Relaxed structures from a DFT study of CH2NH2 adsorbed on Si-terminated HfSi(210) (axes b < c < a)

They can include metastable forms and reference structures, such as a clean host or a free molecule. Learned potentials proposed many of the starting structures, and made any amorphous part.

A slab (CH4Hf24NSi24), relaxed in rev-vdW-DF2 with the first 20 atoms held:
54
Lattice="11.48 0 0 -4.7718 9.3161 0 0 0 22.5" pbc="T T F"
Si 0.788 1.233 6
Si 4.815 4.577 6
Si -1.598 5.891 6
Si 2.429 9.235 6
Hf 9.566 1.217 6.156
Hf 3.223 2.393 6.156
Hf 7.18 5.875 6.156
Hf 0.837 7.051 6.156
Hf 6.514 2.595 6.669
Hf 0.172 3.771 6.669
Hf 4.129 7.253 6.669
Hf -2.214 8.428 6.669
Si 4.923 0.411 6.825
Si 8.95 3.754 6.825
Si 2.537 5.069 6.825
Si 6.564 8.412 6.825
Si 2.329 3.303 8.543
Si 7.395 4.618 8.543
Si -0.057 7.961 8.543
Si 5.009 9.276 8.543
Hf 4.691 4.632 8.745
Hf 0.733 1.121 8.757
Hf -1.661 5.773 8.772
Hf 2.303 9.264 8.761
Hf 4.027 1.328 9.214
Hf 1.651 5.994 9.246
Hf 6.789 7.146 9.245
Si 6.455 2.529 9.336
Hf 9.176 2.485 9.251
Si 0.066 3.768 9.348
Si -2.314 8.423 9.345
Si 4.067 7.19 9.408
Si 4.897 3.236 11.166
Hf 2.221 3.338 11.175
Hf -0.139 7.99 11.182
Hf 4.953 9.237 11.175
Hf 7.268 4.571 11.278
Si -0.169 2.1 11.356
Si -2.54 6.757 11.378
Si 2.572 7.973 11.384
Hf 1.609 0.141 11.604
Hf 6.74 1.237 11.604
Hf -0.798 4.761 11.626
Hf 4.447 5.84 11.77
Si 6.685 7.375 11.977
Si 4.014 1.192 12.071
Si 8.999 2.59 12.065
Si 1.606 5.848 12.059
C 5.884 4.736 13.502
H 5.604 3.717 13.787
H 6.875 4.986 13.916
N 4.838 5.666 13.989
H 5.204 6.511 14.43
H 4.147 5.22 14.594

A slab (CH4Hf24NSi24), relaxed in rev-vdW-DF2 with the first 20 atoms held:
54
Lattice="11.48 0 0 -4.7718 9.3161 0 0 0 22.5" pbc="T T F"
Si 0.788 1.233 6
Si 4.815 4.577 6
Si -1.598 5.891 6
Si 2.429 9.235 6
Hf 9.566 1.217 6.156
Hf 3.223 2.393 6.156
Hf 7.18 5.875 6.156
Hf 0.837 7.051 6.156
Hf 6.514 2.595 6.669
Hf 0.172 3.771 6.669
Hf 4.129 7.253 6.669
Hf -2.214 8.428 6.669
Si 4.923 0.411 6.825
Si 8.95 3.754 6.825
Si 2.537 5.069 6.825
Si 6.564 8.412 6.825
Si 2.329 3.303 8.543
Si 7.395 4.618 8.543
Si -0.057 7.961 8.543
Si 5.009 9.276 8.543
Hf 4.686 4.61 8.742
Hf 0.735 1.106 8.758
Hf -1.644 5.763 8.764
Hf 2.3 9.271 8.755
Hf 4.026 1.335 9.236
Hf 9.176 2.485 9.258
Hf 1.659 5.987 9.275
Hf 6.789 7.142 9.255
Si -2.309 8.412 9.344
Si 6.45 2.527 9.353
Si 0.081 3.755 9.358
Si 4.066 7.184 9.365
Hf 2.229 3.311 11.17
Hf 7.354 4.525 11.192
Hf -0.17 7.99 11.174
Hf 4.969 9.183 11.184
Si 4.93 3.322 11.332
Si 2.541 7.986 11.28
Si -0.165 2.062 11.353
Si -2.544 6.726 11.359
Hf 1.583 0.077 11.617
Hf 6.724 1.234 11.617
Hf -0.844 4.709 11.624
Hf 4.365 5.896 11.697
Si 3.974 1.184 12.052
Si 9.007 2.53 12.076
Si 6.658 7.203 12.069
Si 1.523 5.818 12.205
N 3.79 5.773 13.948
C 2.348 6.179 13.969
H 3.884 4.785 14.208
H 2.299 7.258 14.173
H 4.358 6.318 14.605
H 1.795 5.645 14.759

A slab (CH4Hf24NSi24), relaxed in rev-vdW-DF2 with the first 20 atoms held:
54
Lattice="11.48 0 0 -4.7718 9.3161 0 0 0 22.5" pbc="T T F"
Si 0.788 1.233 6
Si 4.815 4.577 6
Si -1.598 5.891 6
Si 2.429 9.235 6
Hf 9.566 1.217 6.156
Hf 3.223 2.393 6.156
Hf 7.18 5.875 6.156
Hf 0.837 7.051 6.156
Hf 6.514 2.595 6.669
Hf 0.172 3.771 6.669
Hf 4.129 7.253 6.669
Hf -2.214 8.428 6.669
Si 4.923 0.411 6.825
Si 8.95 3.754 6.825
Si 2.537 5.069 6.825
Si 6.564 8.412 6.825
Si 2.329 3.303 8.543
Si 7.395 4.618 8.543
Si -0.057 7.961 8.543
Si 5.009 9.276 8.543
Hf -1.644 5.756 8.746
Hf 0.747 1.095 8.763
Hf 4.686 4.613 8.761
Hf 2.297 9.274 8.753
Hf 4.03 1.341 9.245
Hf 9.177 2.483 9.246
Hf 1.618 5.994 9.274
Hf 6.794 7.146 9.251
Si 6.45 2.527 9.352
Si 0.078 3.741 9.358
Si 4.06 7.178 9.351
Si -2.296 8.408 9.351
Hf 2.241 3.311 11.192
Hf 7.384 4.518 11.182
Hf -0.127 7.993 11.175
Hf 5.01 9.182 11.189
Si -2.527 6.721 11.298
Si 2.606 8.006 11.319
Si -0.141 2.064 11.359
Si 4.957 3.317 11.355
Hf 1.607 0.082 11.626
Hf 6.746 1.242 11.614
Hf 4.412 5.91 11.611
Hf -0.815 4.713 11.695
Si 1.719 5.82 12.047
Si 4.001 1.18 12.064
Si 9.036 2.526 12.067
Si 6.684 7.205 12.074
H -0.051 7.506 13.395
C 0.536 6.553 13.514
N -0.45 5.479 13.856
H -0.007 4.758 14.434
H -1.261 5.844 14.367
H 1.204 6.785 14.361

A slab (CH4Hf24NSi24), relaxed in rev-vdW-DF2 with the first 20 atoms held:
54
Lattice="11.48 0 0 -4.7718 9.3161 0 0 0 22.5" pbc="T T F"
Si 0.788 1.233 6
Si 4.815 4.577 6
Si -1.598 5.891 6
Si 2.429 9.235 6
Hf 9.566 1.217 6.156
Hf 3.223 2.393 6.156
Hf 7.18 5.875 6.156
Hf 0.837 7.051 6.156
Hf 6.514 2.595 6.669
Hf 0.172 3.771 6.669
Hf 4.129 7.253 6.669
Hf -2.214 8.428 6.669
Si 4.923 0.411 6.825
Si 8.95 3.754 6.825
Si 2.537 5.069 6.825
Si 6.564 8.412 6.825
Si 2.329 3.303 8.543
Si 7.395 4.618 8.543
Si -0.057 7.961 8.543
Si 5.009 9.276 8.543
Hf 2.307 9.283 8.732
Hf 0.73 1.111 8.771
Hf 4.687 4.61 8.76
Hf -1.65 5.773 8.754
Hf 4.029 1.336 9.241
Hf 9.175 2.487 9.245
Hf 1.649 5.997 9.226
Si 0.076 3.767 9.342
Hf 6.797 7.144 9.253
Si -2.314 8.423 9.344
Si 6.464 2.522 9.408
Si 4.074 7.192 9.351
Hf 2.242 3.346 11.178
Hf 7.348 4.569 11.173
Si 2.533 7.939 11.215
Hf -0.16 8.001 11.165
Hf 4.963 9.191 11.334
Si -0.148 2.1 11.367
Si 4.954 3.324 11.374
Si -2.538 6.749 11.353
Hf 1.591 0.096 11.616
Hf -0.779 4.78 11.611
Hf 4.352 5.9 11.611
Hf 6.763 1.216 11.807
Si 9.055 2.685 11.976
Si 3.984 1.202 12.067
Si 1.619 5.862 12.06
Si 6.659 7.193 12.069
N 9.206 0.031 13.635
C 7.745 0.386 13.75
H 9.77 0.812 13.986
H 2.436 8.785 14.042
H 4.681 8.535 14.212
H 7.598 1.118 14.569

A slab (CH4Hf24NSi24), relaxed in rev-vdW-DF2 with the first 20 atoms held:
54
Lattice="11.48 0 0 -4.7718 9.3161 0 0 0 22.5" pbc="T T F"
Si 0.788 1.233 6
Si 4.815 4.577 6
Si -1.598 5.891 6
Si 2.429 9.235 6
Hf 9.566 1.217 6.156
Hf 3.223 2.393 6.156
Hf 7.18 5.875 6.156
Hf 0.837 7.051 6.156
Hf 6.514 2.595 6.669
Hf 0.172 3.771 6.669
Hf 4.129 7.253 6.669
Hf -2.214 8.428 6.669
Si 4.923 0.411 6.825
Si 8.95 3.754 6.825
Si 2.537 5.069 6.825
Si 6.564 8.412 6.825
Si 2.329 3.303 8.543
Si 7.395 4.618 8.543
Si -0.057 7.961 8.543
Si 5.009 9.276 8.543
Hf 2.299 9.263 8.749
Hf 0.736 1.111 8.76
Hf 4.681 4.613 8.756
Hf -1.65 5.767 8.753
Hf 4.02 1.331 9.219
Hf 1.646 6.006 9.221
Si 6.462 2.508 9.332
Hf 9.191 2.491 9.259
Hf 6.78 7.137 9.253
Si -2.322 8.416 9.342
Si 0.084 3.77 9.353
Si 4.067 7.191 9.393
Si 5.034 3.25 11.19
Hf 7.393 4.528 11.184
Hf -0.157 8.017 11.156
Hf 5.002 9.21 11.198
Hf 2.291 3.417 11.277
Si -2.54 6.751 11.337
Si 2.589 7.989 11.344
Si -0.115 2.103 11.368
Hf 1.596 0.09 11.621
Hf 6.761 1.233 11.614
Hf -0.819 4.753 11.612
Hf 4.313 5.819 11.742
Si 4.017 1.179 12.035
Si 1.48 5.963 11.969
Si 9.046 2.542 12.074
Si 6.643 7.2 12.063
C 3.561 4.162 13.445
H 4.317 3.448 13.787
H 2.56 3.834 13.79
N 3.907 5.506 13.95
H 3.107 6.037 14.3
H 4.667 5.507 14.633
